Relaxed surfaces of Ge7V14C8 (P-6m2)

Miller indices refer to the conventional cell with roughly a = 3.0 Å, c = 43.3 Å. A slab's termination, or an adsorbate's site, needn't be the most stable one. Unless it was free, the lattice is the bulk crystal's, which may come from another functional.

A (0001) slab (8 C, 7 Ge and 14 V atoms), relaxed in r2SCAN:
29
Lattice="2.9918 0 0 -1.4959 2.591 0 0 0 55.4353" pbc="T T F"
Ge 0 1.727 7.004
V 0 0 9.204
C 1.496 0.864 10.202
V 0 1.727 11.451
C 0 0 12.647
V 1.496 0.864 13.683
Ge 0 1.727 15.642
V 1.496 0.864 17.596
C 0 0 18.665
V 0 1.727 19.736
Ge 1.496 0.864 21.685
V 0 1.727 23.632
C 0 0 24.702
V 1.496 0.864 25.773
Ge 0 1.727 27.718
V 1.496 0.864 29.663
C 0 0 30.733
V 0 1.727 31.804
Ge 1.496 0.864 33.751
V 0 1.727 35.699
C 0 0 36.771
V 1.496 0.864 37.84
Ge 0 1.727 39.793
V 1.496 0.864 41.753
C 0 0 42.788
V 0 1.727 43.985
C 1.496 0.864 45.233
V 0 0 46.231
Ge 0 1.727 48.431

A (0001) slab with CO added as an adsorbate (25 C, 21 Ge, 1 O and 42 V atoms), relaxed in r2SCAN with the first 78 atoms held:
89
Lattice="0 5.1819 0 -4.4877 2.591 0 0 0 55.4353" pbc="T T F"
Ge -2.992 1.727 5.754
Ge 0 1.727 5.754
Ge -1.496 4.318 5.754
V 0 0 7.954
V -1.496 2.591 7.954
V -2.992 5.182 7.954
C -1.496 0.864 8.952
C -2.992 3.455 8.952
C 0 3.455 8.952
V -2.992 1.727 10.201
V 0 1.727 10.201
V -1.496 4.318 10.201
C 0 0 11.397
C -1.496 2.591 11.397
C -2.992 5.182 11.397
V -1.496 0.864 12.433
V -2.992 3.455 12.433
V 0 3.455 12.433
Ge -2.992 1.727 14.392
Ge 0 1.727 14.392
Ge -1.496 4.318 14.392
V -1.496 0.864 16.346
V -2.992 3.455 16.346
V 0 3.455 16.346
C 0 0 17.415
C -1.496 2.591 17.415
C -2.992 5.182 17.415
V -2.992 1.727 18.486
V 0 1.727 18.486
V -1.496 4.318 18.486
Ge -1.496 0.864 20.435
Ge -2.992 3.455 20.435
Ge 0 3.455 20.435
V -2.992 1.727 22.382
V 0 1.727 22.382
V -1.496 4.318 22.382
C 0 0 23.452
C -1.496 2.591 23.452
C -2.992 5.182 23.452
V -1.496 0.864 24.523
V -2.992 3.455 24.523
V 0 3.455 24.523
Ge -2.992 1.727 26.468
Ge 0 1.727 26.468
Ge -1.496 4.318 26.468
V -1.496 0.864 28.413
V -2.992 3.455 28.413
V 0 3.455 28.413
C 0 0 29.483
C -1.496 2.591 29.483
C -2.992 5.182 29.483
V -2.992 1.727 30.554
V 0 1.727 30.554
V -1.496 4.318 30.554
Ge -1.496 0.864 32.501
Ge -2.992 3.455 32.501
Ge 0 3.455 32.501
V -2.992 1.727 34.449
V 0 1.727 34.449
V -1.496 4.318 34.449
C 0 0 35.521
C -1.496 2.591 35.521
C -2.992 5.182 35.521
V -1.496 0.864 36.59
V -2.992 3.455 36.59
V 0 3.455 36.59
Ge -2.992 1.727 38.543
Ge 0 1.727 38.543
Ge -1.496 4.318 38.543
V -1.496 0.864 40.503
V -2.992 3.455 40.503
V 0 3.455 40.503
C 0 0 41.538
C -1.496 2.591 41.538
C -2.992 5.182 41.538
V -2.992 1.727 42.735
V 0 1.727 42.735
V -1.496 4.318 42.735
C -1.496 0.863 43.964
C -2.991 3.454 43.973
C 0 3.454 43.973
V -0.013 0.007 44.985
V -1.496 2.575 44.986
V -2.978 5.189 44.985
Ge -1.492 4.215 47.049
Ge -4.396 4.372 47.052
Ge -3.082 6.957 47.053
C -1.492 6.034 48.508
O -1.487 6.03 49.669

A (0001) slab with CO added as an adsorbate (25 C, 21 Ge, 1 O and 42 V atoms), relaxed in r2SCAN with the first 78 atoms held:
89
Lattice="0 5.1819 0 -4.4877 2.591 0 0 0 55.4353" pbc="T T F"
Ge -2.992 1.727 5.754
Ge 0 1.727 5.754
Ge -1.496 4.318 5.754
V 0 0 7.954
V -1.496 2.591 7.954
V -2.992 5.182 7.954
C -1.496 0.864 8.952
C -2.992 3.455 8.952
C 0 3.455 8.952
V -2.992 1.727 10.201
V 0 1.727 10.201
V -1.496 4.318 10.201
C 0 0 11.397
C -1.496 2.591 11.397
C -2.992 5.182 11.397
V -1.496 0.864 12.433
V -2.992 3.455 12.433
V 0 3.455 12.433
Ge -2.992 1.727 14.392
Ge 0 1.727 14.392
Ge -1.496 4.318 14.392
V -1.496 0.864 16.346
V -2.992 3.455 16.346
V 0 3.455 16.346
C 0 0 17.415
C -1.496 2.591 17.415
C -2.992 5.182 17.415
V -2.992 1.727 18.486
V 0 1.727 18.486
V -1.496 4.318 18.486
Ge -1.496 0.864 20.435
Ge -2.992 3.455 20.435
Ge 0 3.455 20.435
V -2.992 1.727 22.382
V 0 1.727 22.382
V -1.496 4.318 22.382
C 0 0 23.452
C -1.496 2.591 23.452
C -2.992 5.182 23.452
V -1.496 0.864 24.523
V -2.992 3.455 24.523
V 0 3.455 24.523
Ge -2.992 1.727 26.468
Ge 0 1.727 26.468
Ge -1.496 4.318 26.468
V -1.496 0.864 28.413
V -2.992 3.455 28.413
V 0 3.455 28.413
C 0 0 29.483
C -1.496 2.591 29.483
C -2.992 5.182 29.483
V -2.992 1.727 30.554
V 0 1.727 30.554
V -1.496 4.318 30.554
Ge -1.496 0.864 32.501
Ge -2.992 3.455 32.501
Ge 0 3.455 32.501
V -2.992 1.727 34.449
V 0 1.727 34.449
V -1.496 4.318 34.449
C 0 0 35.521
C -1.496 2.591 35.521
C -2.992 5.182 35.521
V -1.496 0.864 36.59
V -2.992 3.455 36.59
V 0 3.455 36.59
Ge -2.992 1.727 38.543
Ge 0 1.727 38.543
Ge -1.496 4.318 38.543
V -1.496 0.864 40.503
V -2.992 3.455 40.503
V 0 3.455 40.503
C 0 0 41.538
C -1.496 2.591 41.538
C -2.992 5.182 41.538
V -2.992 1.727 42.735
V 0 1.727 42.735
V -1.496 4.318 42.735
C -1.492 0.866 43.969
C -2.996 3.457 43.969
C 0 3.45 43.969
V -1.501 2.594 44.985
V -2.986 5.185 44.985
V 0 5.176 44.985
Ge 0 1.727 46.818
Ge -2.992 1.727 47.14
Ge -1.496 4.318 47.14
C 0 1.727 48.75
O 0 1.727 49.889

A (0001) slab (24 C, 21 Ge and 42 V atoms), relaxed in HSE06+D4 with the first 78 atoms held:
87
Lattice="0 5.1819 0 -4.4877 2.591 0 0 0 55.4353" pbc="T T F"
Ge -2.992 1.727 5.754
Ge 0 1.727 5.754
Ge -1.496 4.318 5.754
V 0 0 7.954
V -1.496 2.591 7.954
V -2.992 5.182 7.954
C -1.496 0.864 8.952
C -2.992 3.455 8.952
C 0 3.455 8.952
V -2.992 1.727 10.201
V 0 1.727 10.201
V -1.496 4.318 10.201
C 0 0 11.397
C -1.496 2.591 11.397
C -2.992 5.182 11.397
V -1.496 0.864 12.433
V -2.992 3.455 12.433
V 0 3.455 12.433
Ge -2.992 1.727 14.392
Ge 0 1.727 14.392
Ge -1.496 4.318 14.392
V -1.496 0.864 16.346
V -2.992 3.455 16.346
V 0 3.455 16.346
C 0 0 17.415
C -1.496 2.591 17.415
C -2.992 5.182 17.415
V -2.992 1.727 18.486
V 0 1.727 18.486
V -1.496 4.318 18.486
Ge -1.496 0.864 20.435
Ge -2.992 3.455 20.435
Ge 0 3.455 20.435
V -2.992 1.727 22.382
V 0 1.727 22.382
V -1.496 4.318 22.382
C 0 0 23.452
C -1.496 2.591 23.452
C -2.992 5.182 23.452
V -1.496 0.864 24.523
V -2.992 3.455 24.523
V 0 3.455 24.523
Ge -2.992 1.727 26.468
Ge 0 1.727 26.468
Ge -1.496 4.318 26.468
V -1.496 0.864 28.413
V -2.992 3.455 28.413
V 0 3.455 28.413
C 0 0 29.483
C -1.496 2.591 29.483
C -2.992 5.182 29.483
V -2.992 1.727 30.554
V 0 1.727 30.554
V -1.496 4.318 30.554
Ge -1.496 0.864 32.501
Ge -2.992 3.455 32.501
Ge 0 3.455 32.501
V -2.992 1.727 34.449
V 0 1.727 34.449
V -1.496 4.318 34.449
C 0 0 35.521
C -1.496 2.591 35.521
C -2.992 5.182 35.521
V -1.496 0.864 36.59
V -2.992 3.455 36.59
V 0 3.455 36.59
Ge -2.992 1.727 38.543
Ge 0 1.727 38.543
Ge -1.496 4.318 38.543
V -1.496 0.864 40.503
V -2.992 3.455 40.503
V 0 3.455 40.503
C 0 0 41.538
C -1.496 2.591 41.538
C -2.992 5.182 41.538
V -2.992 1.727 42.735
V 0 1.727 42.735
V -1.496 4.318 42.735
C -1.496 0.864 43.957
C -2.992 3.455 43.957
C 0 3.455 43.957
V 0 0 44.924
V -1.496 2.591 44.924
V -2.992 5.182 44.924
Ge -2.992 1.727 47.111
Ge 0 1.727 47.111
Ge -1.496 4.318 47.111

A (0001) slab with CO added as an adsorbate (25 C, 21 Ge, 1 O and 42 V atoms), relaxed in HSE06+D4 with the first 78 atoms held:
89
Lattice="0 5.1819 0 -4.4877 2.591 0 0 0 55.4353" pbc="T T F"
Ge -2.992 1.727 5.754
Ge 0 1.727 5.754
Ge -1.496 4.318 5.754
V 0 0 7.954
V -1.496 2.591 7.954
V -2.992 5.182 7.954
C -1.496 0.864 8.952
C -2.992 3.455 8.952
C 0 3.455 8.952
V -2.992 1.727 10.201
V 0 1.727 10.201
V -1.496 4.318 10.201
C 0 0 11.397
C -1.496 2.591 11.397
C -2.992 5.182 11.397
V -1.496 0.864 12.433
V -2.992 3.455 12.433
V 0 3.455 12.433
Ge -2.992 1.727 14.392
Ge 0 1.727 14.392
Ge -1.496 4.318 14.392
V -1.496 0.864 16.346
V -2.992 3.455 16.346
V 0 3.455 16.346
C 0 0 17.415
C -1.496 2.591 17.415
C -2.992 5.182 17.415
V -2.992 1.727 18.486
V 0 1.727 18.486
V -1.496 4.318 18.486
Ge -1.496 0.864 20.435
Ge -2.992 3.455 20.435
Ge 0 3.455 20.435
V -2.992 1.727 22.382
V 0 1.727 22.382
V -1.496 4.318 22.382
C 0 0 23.452
C -1.496 2.591 23.452
C -2.992 5.182 23.452
V -1.496 0.864 24.523
V -2.992 3.455 24.523
V 0 3.455 24.523
Ge -2.992 1.727 26.468
Ge 0 1.727 26.468
Ge -1.496 4.318 26.468
V -1.496 0.864 28.413
V -2.992 3.455 28.413
V 0 3.455 28.413
C 0 0 29.483
C -1.496 2.591 29.483
C -2.992 5.182 29.483
V -2.992 1.727 30.554
V 0 1.727 30.554
V -1.496 4.318 30.554
Ge -1.496 0.864 32.501
Ge -2.992 3.455 32.501
Ge 0 3.455 32.501
V -2.992 1.727 34.449
V 0 1.727 34.449
V -1.496 4.318 34.449
C 0 0 35.521
C -1.496 2.591 35.521
C -2.992 5.182 35.521
V -1.496 0.864 36.59
V -2.992 3.455 36.59
V 0 3.455 36.59
Ge -2.992 1.727 38.543
Ge 0 1.727 38.543
Ge -1.496 4.318 38.543
V -1.496 0.864 40.503
V -2.992 3.455 40.503
V 0 3.455 40.503
C 0 0 41.538
C -1.496 2.591 41.538
C -2.992 5.182 41.538
V -2.992 1.727 42.735
V 0 1.727 42.735
V -1.496 4.318 42.735
C -1.496 0.864 43.941
C -2.992 3.455 43.942
C 0 3.455 43.942
V -0.013 0.007 44.934
V -1.496 2.576 44.934
V -2.979 5.189 44.934
Ge -3.069 1.772 46.971
Ge -1.496 4.229 46.971
Ge -4.41 4.363 46.971
C -1.496 0.864 48.455
O -1.496 0.864 49.607
